Relaxed surfaces of BaIrTe2 (P4/nmm)

Miller indices refer to the conventional cell with roughly a = 4.9 Å, c = 9.9 Å. A slab's termination, or an adsorbate's site, needn't be the most stable one. Unless it was free, the lattice is the bulk crystal's, which may come from another functional.

A (001) slab (4 Ba, 4 Ir and 8 Te atoms), relaxed in PBEsol:
16
Lattice="4.808 0 0 0 4.808 0 0 0 33.2754" pbc="T T F"
Te 1.202 1.202 7.889
Ba 3.606 3.606 8.869
Ir 1.202 1.202 10.507
Te 3.606 1.202 11.62
Te 1.202 3.606 11.62
Ir 3.606 3.606 12.69
Ba 1.202 1.202 14.447
Te 3.606 3.606 15.314
Te 1.202 1.202 17.962
Ba 3.606 3.606 18.828
Ir 1.202 1.202 20.586
Te 3.606 1.202 21.656
Te 1.202 3.606 21.656
Ir 3.606 3.606 22.769
Ba 1.202 1.202 24.406
Te 3.606 3.606 25.387
